Relaxed structures from a DFT study of a vacancy of O at the 180° domain wall on (010) in polar orthorhombic (Pca21) Hf0.5Zr0.5O2

They can include metastable forms and reference structures, such as a clean host or a free molecule. Learned potentials proposed many of the starting structures, and made any amorphous part.

The defect with the wall at one place (Hf36O143Zr36), relaxed in r2SCAN+rVV10:
215
Lattice="5.0629 5.2509 0 -5.0629 5.2509 0 -0.0001 0.0004 45.5355" pbc="T T T"
O -1.297 4.1 0.024
O 3.766 4.1 0.024
O -3.85 6.316 0.025
O 1.213 6.316 0.025
Hf 0.006 2.556 1.215
Zr -2.482 5.347 1.241
Zr 2.581 5.347 1.241
Hf 0.006 7.807 1.215
O 1.735 1.959 2.244
O 1.734 7.21 2.245
O -0.794 6.064 2.285
O 4.269 6.064 2.285
O -0.868 3.472 2.804
O -0.868 8.723 2.803
O -3.402 4.549 2.853
O 1.661 4.549 2.853
Zr -2.584 2.801 3.892
Zr 2.479 2.801 3.892
Hf -0.055 5.138 3.911
Hf -0.055 10.389 3.912
O -1.292 1.464 4.907
O -3.839 6.481 4.904
O 1.224 6.481 4.905
O -1.292 6.715 4.907
O 1.223 3.865 5.262
O -1.292 4.078 5.261
O 3.771 4.078 5.261
O 1.223 9.116 5.262
Hf -0.037 2.499 6.262
Zr -2.566 5.442 6.268
Zr 2.497 5.442 6.268
Hf -0.036 7.75 6.262
O 1.783 1.985 7.245
O 1.783 7.236 7.245
O -0.739 6.006 7.272
O 4.325 6.006 7.271
O -0.745 3.384 7.947
O -0.745 8.635 7.947
O -3.287 4.609 7.973
O 1.776 4.609 7.974
Zr -2.575 2.822 8.953
Zr 2.488 2.822 8.952
Hf -0.044 5.121 8.96
Hf -0.044 10.371 8.96
O -1.296 1.439 9.936
O -3.842 6.507 9.934
O 1.22 6.507 9.935
O -1.296 6.691 9.937
O 1.221 3.883 10.327
O -1.296 4.065 10.325
O 3.767 4.064 10.326
O 1.221 9.134 10.327
Hf -0.041 2.494 11.3
Zr 2.491 5.449 11.308
Zr -2.572 5.45 11.307
Hf -0.041 7.745 11.302
O 1.79 1.991 12.281
O -0.731 6.003 12.309
O 4.334 6.001 12.306
O 1.791 7.242 12.28
O -0.731 3.379 12.993
O -3.274 4.617 13.023
O 1.792 4.617 13.024
O -0.727 8.628 12.999
Zr -2.571 2.829 13.992
Zr 2.493 2.823 13.996
Hf -0.038 5.12 14.002
Hf -0.039 10.372 14.002
O -1.293 1.439 14.968
O -3.838 6.509 14.979
O 1.222 6.513 14.975
O -1.295 6.689 14.982
O 1.223 3.88 15.368
O -1.293 4.066 15.362
O 3.771 4.063 15.37
O 1.227 9.14 15.376
Hf -0.047 2.49 16.337
Zr 2.495 5.454 16.347
Hf -0.034 7.749 16.34
Zr -2.567 5.447 16.354
O 1.754 1.972 17.348
O 4.326 6.005 17.35
O 1.795 7.253 17.322
O -0.738 6.019 17.357
O -0.751 3.391 18.013
O 1.779 4.624 18.044
O -0.69 8.632 18.044
O -3.244 4.647 18.096
Zr -2.559 2.821 19.035
Zr 2.521 2.837 19.006
Hf -0.047 5.107 19.035
Hf -0.021 10.394 19.061
O -1.217 1.444 20.009
O 1.223 6.474 20.035
O -1.356 6.684 20.038
O 1.221 3.794 20.359
O -1.289 4.07 20.396
O 3.773 4.092 20.395
O 1.218 9.107 20.396
Hf -0.048 2.499 21.396
Zr -2.628 5.403 21.39
Zr 2.48 5.412 21.416
Hf -0.078 7.74 21.387
O 1.675 1.913 22.401
O 1.659 7.173 22.43
O -0.862 6.093 22.491
O 4.162 6.098 22.515
O -0.788 3.413 23.037
O 1.71 4.562 23.028
O -0.811 8.683 23.002
O -3.339 4.574 23.068
Zr -2.493 2.709 24.055
Zr 2.567 2.702 24.051
Hf -0.016 5.17 24.076
Hf -0.005 10.414 24.081
O -1.314 1.461 25.294
O 1.207 3.682 25.266
O -1.317 4.17 25.314
O 3.746 4.161 25.3
O -3.862 6.389 25.292
O 1.199 6.381 25.296
O -1.311 6.716 25.27
O 1.201 8.928 25.278
Hf -0.104 2.685 26.498
Zr -2.683 5.141 26.526
Zr 2.389 5.143 26.519
Hf -0.107 7.926 26.5
O -1.828 3.284 27.535
O -1.83 8.533 27.527
O 0.699 4.428 27.565
O 0.692 9.676 27.568
O 0.776 1.764 28.081
O -1.753 5.944 28.132
O 3.303 5.94 28.14
O 0.775 7.018 28.086
Hf -0.041 0.102 29.195
Hf -0.039 5.352 29.193
Zr -2.573 7.69 29.175
Zr 2.491 7.688 29.177
O 1.199 3.776 30.19
O -1.316 4.011 30.19
O 3.746 4.009 30.189
O 1.199 9.027 30.191
O -1.315 1.376 30.548
O -3.864 6.413 30.543
O 1.198 6.412 30.545
O -1.316 6.627 30.544
Hf -0.054 2.742 31.546
Hf -0.055 7.992 31.545
Zr -2.588 5.051 31.552
Zr 2.475 5.05 31.552
O -1.871 3.258 32.53
O -1.871 8.508 32.53
O 0.65 4.484 32.556
O 0.649 9.736 32.556
O 0.658 1.857 33.229
O 0.657 7.109 33.229
O -1.863 5.885 33.256
O 3.199 5.884 33.257
Hf -0.044 0.121 34.243
Hf -0.044 5.372 34.243
Zr -2.576 7.672 34.236
Zr 2.487 7.672 34.236
O 1.209 3.801 35.222
O -1.307 3.989 35.221
O 3.756 3.989 35.221
O 1.209 9.053 35.222
O -1.307 1.364 35.609
O -3.854 6.427 35.608
O 1.209 6.427 35.608
O -1.307 6.614 35.609
Hf -0.043 2.747 36.586
Zr -2.575 5.047 36.593
Zr 2.488 5.047 36.593
Hf -0.043 7.998 36.586
O -1.861 3.261 37.574
O 0.66 4.484 37.601
O -1.861 8.512 37.574
O 0.66 9.735 37.601
O 0.653 1.861 38.274
O -1.867 5.884 38.3
O 3.195 5.884 38.3
O 0.653 7.112 38.274
Hf -0.05 0.118 39.283
Hf -0.05 5.369 39.283
Zr -2.583 7.678 39.277
Zr 2.48 7.678 39.277
O 1.206 3.79 40.286
O -1.31 4.004 40.285
O 3.753 4.004 40.285
O 1.205 9.041 40.286
O -1.311 1.388 40.642
O -3.858 6.404 40.639
O 1.205 6.404 40.639
O -1.311 6.639 40.642
Hf -0.032 2.731 41.634
Hf -0.032 7.982 41.634
Zr -2.565 5.068 41.654
Zr 2.497 5.068 41.654
O -1.747 3.32 42.694
O 0.782 4.396 42.744
O -1.747 8.572 42.695
O 0.782 9.647 42.744
O 0.707 1.804 43.261
O -1.821 5.91 43.302
O 3.242 5.91 43.302
O 0.707 7.055 43.261
Zr 2.394 2.522 44.305
Hf -0.093 5.312 44.331
Hf 4.97 5.312 44.331
Zr 2.394 7.773 44.305
O -1.301 1.553 45.521
O 1.211 3.769 45.523
O -1.301 6.804 45.521
O 1.211 9.02 45.524

The defect with the wall at one place (Hf36O143Zr36), relaxed in r2SCAN+rVV10:
215
Lattice="5.0629 5.2509 0 -5.0629 5.2509 0 -0.0001 0.0004 45.5355" pbc="T T T"
O -1.297 4.1 0.024
O 3.765 4.1 0.024
O -3.85 6.315 0.024
O 1.213 6.315 0.025
Hf 0.005 2.556 1.215
Zr -2.483 5.347 1.24
Zr 2.58 5.347 1.241
Hf 0.005 7.807 1.215
O 1.734 1.958 2.244
O 1.734 7.209 2.244
O -0.794 6.063 2.285
O 4.269 6.063 2.284
O -0.869 3.471 2.804
O -0.869 8.722 2.804
O -3.403 4.548 2.853
O 1.66 4.548 2.853
Zr -2.586 2.801 3.892
Zr 2.477 2.801 3.892
Hf -0.056 5.137 3.911
Hf -0.056 10.388 3.912
O -1.294 1.463 4.907
O -3.841 6.481 4.905
O 1.222 6.481 4.905
O -1.294 6.714 4.907
O 1.221 3.864 5.263
O -1.294 4.078 5.262
O 3.769 4.077 5.262
O 1.221 9.115 5.263
Hf -0.039 2.499 6.262
Zr -2.569 5.441 6.268
Zr 2.494 5.441 6.268
Hf -0.039 7.75 6.262
O 1.78 1.984 7.245
O 1.78 7.235 7.246
O -0.741 6.006 7.272
O 4.322 6.006 7.272
O -0.747 3.383 7.947
O -0.747 8.634 7.947
O -3.29 4.608 7.974
O 1.774 4.608 7.974
Zr -2.578 2.822 8.953
Zr 2.486 2.821 8.953
Hf -0.047 5.12 8.961
Hf -0.047 10.371 8.961
O -1.299 1.439 9.936
O -3.845 6.506 9.934
O 1.217 6.507 9.935
O -1.299 6.69 9.938
O 1.218 3.882 10.328
O -1.299 4.064 10.325
O 3.764 4.063 10.327
O 1.218 9.133 10.328
Hf -0.044 2.493 11.301
Zr -2.575 5.45 11.308
Zr 2.488 5.449 11.308
Hf -0.044 7.745 11.302
O 1.787 1.991 12.281
O -0.734 6.003 12.308
O 4.332 6 12.306
O 1.789 7.242 12.28
O -0.734 3.378 12.994
O -3.277 4.617 13.024
O 1.789 4.617 13.025
O -0.73 8.627 13
Zr -2.575 2.828 13.993
Zr 2.488 2.824 13.996
Hf -0.043 5.119 14.002
Hf -0.044 10.371 14.003
O -1.298 1.437 14.967
O -3.842 6.511 14.977
O 1.217 6.514 14.973
O -1.3 6.688 14.98
O 1.219 3.881 15.37
O -1.298 4.063 15.363
O 3.766 4.061 15.372
O 1.222 9.143 15.377
Hf -0.05 2.488 16.337
Zr 2.491 5.455 16.347
Hf -0.037 7.747 16.34
Zr -2.57 5.449 16.352
O 1.76 1.977 17.344
O -0.73 6.011 17.346
O 4.334 5.996 17.34
O 1.803 7.259 17.313
O -0.75 3.386 18.018
O 1.78 4.629 18.051
O -3.245 4.651 18.1
O -0.692 8.626 18.051
Zr -2.571 2.829 19.036
Zr 2.502 2.841 19.016
Hf -0.06 5.104 19.037
Hf -0.032 10.384 19.057
O -1.228 1.431 19.987
O 1.215 6.496 20.008
O -1.364 6.67 20.011
O 1.21 3.828 20.374
O -1.3 4.047 20.403
O 3.761 4.066 20.407
O 1.207 9.137 20.406
Hf -0.043 2.479 21.386
Zr -2.621 5.422 21.373
Zr 2.485 5.436 21.392
Hf -0.07 7.724 21.377
O 1.774 1.968 22.329
O 1.775 7.234 22.349
O -0.732 6.004 22.383
O 4.286 6.003 22.403
O -0.74 3.36 23.084
O -3.297 4.6 23.11
O 1.764 4.591 23.073
O -0.755 8.621 23.059
Zr -2.58 2.808 24.067
Zr 2.478 2.799 24.061
Hf -0.057 5.114 24.068
Hf -0.053 10.359 24.077
O -1.308 1.44 25.082
O -3.855 6.485 25.064
O 1.209 6.48 25.065
O -1.309 6.691 25.069
O 1.21 3.847 25.423
O -1.31 4.079 25.434
O 3.75 4.071 25.423
O 1.206 9.097 25.441
Hf -0.068 2.505 26.421
Zr -2.601 5.417 26.44
Zr 2.465 5.417 26.439
Hf -0.07 7.748 26.422
O 1.65 1.913 27.478
O -0.881 6.084 27.529
O 4.184 6.085 27.531
O 1.647 7.161 27.482
O -0.802 8.678 28.049
O -0.801 3.425 28.053
O -3.335 4.575 28.093
O 1.724 4.572 28.087
Zr -2.493 2.712 29.093
Zr 2.57 2.713 29.092
Hf -0.002 5.173 29.117
Hf -0.002 10.424 29.118
O -1.307 1.468 30.314
O 1.207 3.684 30.31
O -1.308 4.171 30.348
O 3.754 4.171 30.346
O -3.86 6.388 30.343
O 1.203 6.386 30.343
O -1.306 6.72 30.312
O 1.207 8.934 30.311
Hf -0.1 2.681 31.538
Hf -0.1 7.931 31.538
Zr -2.673 5.144 31.564
Zr 2.39 5.144 31.563
O -1.823 3.285 32.571
O 0.705 4.424 32.61
O -1.823 8.536 32.57
O 0.704 9.675 32.61
O 0.782 1.766 33.123
O 0.781 7.017 33.123
O -1.748 5.945 33.172
O 3.314 5.945 33.173
Hf -0.035 0.102 34.233
Hf -0.035 5.353 34.233
Zr -2.569 7.692 34.215
Zr 2.494 7.692 34.215
O 1.203 3.776 35.233
O -1.313 4.014 35.231
O 3.75 4.014 35.231
O 1.204 9.027 35.233
O -1.312 1.381 35.584
O -3.86 6.411 35.582
O 1.202 6.411 35.582
O -1.312 6.632 35.583
Hf -0.05 2.74 36.587
Zr -2.583 5.054 36.594
Zr 2.48 5.054 36.594
Hf -0.05 7.991 36.587
O -1.854 3.267 37.58
O 0.667 4.478 37.606
O -1.854 8.518 37.58
O 0.667 9.728 37.606
O 0.668 1.853 38.263
O -1.853 5.892 38.29
O 3.209 5.892 38.29
O 0.668 7.104 38.263
Hf -0.048 0.115 39.282
Hf -0.048 5.366 39.282
Zr -2.581 7.68 39.275
Zr 2.482 7.68 39.275
O 1.205 3.787 40.287
O -1.31 4.008 40.286
O 3.753 4.007 40.286
O 1.205 9.038 40.287
O -1.311 1.39 40.638
O -3.858 6.402 40.636
O 1.205 6.402 40.636
O -1.311 6.641 40.638
Hf -0.032 2.729 41.635
Hf -0.032 7.98 41.635
Zr -2.566 5.069 41.654
Zr 2.497 5.069 41.654
O -1.744 3.322 42.696
O 0.786 4.393 42.746
O -1.743 8.573 42.697
O 0.786 9.644 42.746
O 0.71 1.801 43.259
O -1.818 5.912 43.3
O 3.245 5.912 43.3
O 0.71 7.052 43.259
Zr 2.395 2.522 44.304
Hf -0.093 5.311 44.331
Hf 4.97 5.311 44.33
Zr 2.394 7.773 44.304
O -1.302 1.553 45.521
O 1.211 3.768 45.524
O -1.302 6.804 45.521
O 1.211 9.019 45.525
